Relaxed structures from a DFT study of the aqueous cleavage of the Si-N bond of Si(NH2)2(OH)-NHSiH3 (a cluster model of silicon nitride) by F⁻ with NH4⁺; 3 further explicit waters, its parts already together

They can include metastable forms and fragments. Learned potentials proposed many of the starting structures.

The reactants' complex (1 F, 19 H, 4 N, 4 O and 2 Si atoms, singlet), relaxed in B3LYP-D4 in a continuum of water:
30
pbc="F F F"
N -1.478 -0.584 -1.323
Si 0.103 0.091 -1.511
N -0.111 1.759 -1.083
O 1.221 -0.562 -0.504
N 0.779 -0.259 -3.052
Si 2.313 -0.967 -3.428
F 0.732 -0.601 2.041
N -0.615 1.716 1.807
O -1.658 -1.61 1.357
O -3.171 0.464 2.31
O 2.567 -1.193 3.813
H -2.266 0.06 -1.25
H -1.735 -1.362 -1.929
H 0.729 2.339 -1.127
H -0.867 2.259 -1.552
H 1.06 -0.573 0.48
H 0.215 0.002 -3.861
H 3.448 -0.202 -2.849
H 2.452 -0.975 -4.906
H 2.434 -2.366 -2.938
H -0.5 1.877 0.776
H -0.332 2.546 2.336
H -0.02 0.888 2.055
H -1.605 1.474 2.013
H -1.618 -1.33 0.408
H -0.776 -1.335 1.706
H -2.715 -0.35 1.97
H -3.879 0.641 1.672
H 3.407 -0.885 3.444
H 1.888 -0.962 3.126

The products' complex (1 F, 19 H, 4 N, 4 O and 2 Si atoms, singlet), relaxed in B3LYP-D4 in a continuum of water:
30
pbc="F F F"
N 1.065 -0.118 -0.44
Si 0.346 -1.665 0.555
N 1.641 -1.481 1.72
O -1.088 -0.88 0.825
N -0.67 0.559 -2.851
Si -2.124 -0.382 -2.989
F -0.232 -3.068 1.365
N -1.607 1.763 0.327
O 1.489 2.321 1.355
O 0.83 0.595 3.399
O 0.555 -2.514 -0.886
H -1.209 0.089 0.599
H 0.456 0.121 -1.247
H 2.518 -1.061 1.417
H 1.846 -2.298 2.293
H 1.989 -0.323 -0.83
H 0.027 0.423 -3.585
H -2.957 -0.13 -1.791
H -2.953 -0.073 -4.19
H -1.741 -1.812 -3.06
H -0.792 1.563 -2.707
H -1.57 2.313 1.188
H -2.557 1.851 -0.039
H 1.428 0.62 4.161
H 1.282 1.775 2.153
H 2.439 2.5 1.419
H 1.115 -0.207 2.869
H 1.171 0.734 0.131
H -0.991 2.227 -0.343
H 0.295 -3.443 -0.817

An intermediate (1 F, 19 H, 4 N, 4 O and 2 Si atoms, singlet), relaxed in B3LYP-D4 in a continuum of water:
30
pbc="F F F"
N 1.701 0.182 1.332
Si 0.076 0.406 0.718
N -0.395 -1.377 1.52
O -0.299 -0.302 -0.753
N -1.2 1.148 1.631
Si -1.63 2.819 1.608
F 0.498 1.911 0.007
N -0.048 1.062 -3.058
O 1.024 -2.649 -1.436
O -2.761 -1.481 -1.025
O 3.298 -1.42 -0.335
H 2.736 -0.839 0.256
H 1.82 -0.354 2.192
H 0.21 -2.118 1.155
H -0.319 -1.406 2.541
H -0.188 0.263 -1.594
H -1.77 0.569 2.245
H -2.068 3.302 0.271
H -2.774 2.987 2.544
H -0.539 3.719 2.065
H 0.911 1.386 -3.211
H -0.299 0.493 -3.869
H 2.251 1.037 1.408
H -1.354 -1.652 1.286
H 0.467 -1.864 -1.235
H 1.902 -2.367 -1.096
H -1.869 -1.063 -0.948
H -0.644 1.893 -3.084
H 3.851 -1.932 0.275
H -2.589 -2.354 -1.406

An intermediate (1 F, 19 H, 4 N, 4 O and 2 Si atoms, singlet), relaxed in B3LYP-D4 in a continuum of water:
30
pbc="F F F"
N 1.567 0.225 1.097
Si -0.141 0.365 0.666
N -0.432 -1.453 1.603
O -0.606 -0.319 -0.737
N -1.314 1.052 1.759
Si -1.763 2.712 1.845
F 0.163 1.947 0
N 0.751 0.596 -2.736
O 0.753 -2.551 -1.375
O -2.967 -1.464 -0.847
O 2.902 -0.629 -1.188
H 2.473 -0.326 -0.329
H 1.829 -0.41 1.85
H 0.167 -2.17 1.186
H -0.255 -1.46 2.612
H 0.085 0.251 -1.911
H -1.799 0.443 2.413
H -2.362 3.247 0.592
H -2.798 2.83 2.91
H -0.647 3.623 2.217
H 1.709 0.322 -2.465
H 0.507 0.15 -3.625
H 2.03 1.118 1.26
H -1.395 -1.773 1.464
H 0.183 -1.772 -1.122
H 1.643 -2.153 -1.392
H -2.058 -1.028 -0.806
H 0.702 1.612 -2.847
H 3.857 -0.597 -1.032
H -2.785 -2.391 -1.06

An intermediate (1 F, 19 H, 4 N, 4 O and 2 Si atoms, singlet), relaxed in B3LYP-D4 in a continuum of water:
30
pbc="F F F"
N 2.056 1.543 0.785
Si 0.457 0.628 0.023
N -0.148 2.148 -0.487
O 0.144 -0.127 1.403
N -0.961 -0.301 -0.998
Si -0.717 -2.047 -1.314
F 1.539 -0.136 -0.985
N -1.205 0.881 -3.63
O 1.787 -2.045 2.206
O 0.332 1.139 3.714
O -2.049 -1.504 1.834
H 2.706 0.851 1.167
H 1.809 2.161 1.565
H -1.045 2.263 -0.948
H 0.206 3.032 -0.134
H 2.584 2.104 0.11
H -1.086 0.168 -1.939
H -2.044 -2.694 -1.421
H 0.069 -2.671 -0.233
H -0.002 -2.15 -2.603
H -1.841 -0.157 -0.492
H -1.655 0.269 -4.315
H -0.271 1.087 -3.993
H -1.723 1.763 -3.643
H 1.562 -2.814 1.664
H 1.17 -1.325 1.882
H 1.007 0.66 4.214
H 0.273 0.655 2.836
H -1.2 -0.985 1.676
H -1.754 -2.398 2.058

An intermediate (1 F, 19 H, 4 N, 4 O and 2 Si atoms, singlet), relaxed in B3LYP-D4 in a continuum of water:
30
pbc="F F F"
N 1.406 -0.376 -0.604
Si 0.153 0.866 -0.466
N -1.301 0.471 0.462
O -0.653 0.347 -1.962
N 0.462 2.495 -1.02
Si 1.269 3.754 -0.173
F 0.915 1.351 1.104
N 0.137 -2.861 -0.139
O -1.716 -2.111 -2.183
O 1.106 -0.486 3.115
O -1.202 -1.74 2.085
H 2.245 -0.226 -0.046
H 1.687 -0.604 -1.558
H -2.153 0.417 -0.095
H -1.471 1.109 1.239
H -0.109 0.444 -2.756
H 0.107 2.736 -1.943
H 2.674 3.433 0.198
H 0.583 4.202 1.071
H 1.32 4.934 -1.083
H 0.713 -3.705 -0.186
H -0.571 -2.846 -0.901
H -0.358 -2.797 0.769
H 0.723 -1.975 -0.249
H -2.642 -2.061 -1.904
H -1.367 -1.179 -2.102
H 1.095 0.203 2.417
H 0.302 -1.01 2.914
H -2.058 -1.842 2.527
H -1.296 -0.942 1.47
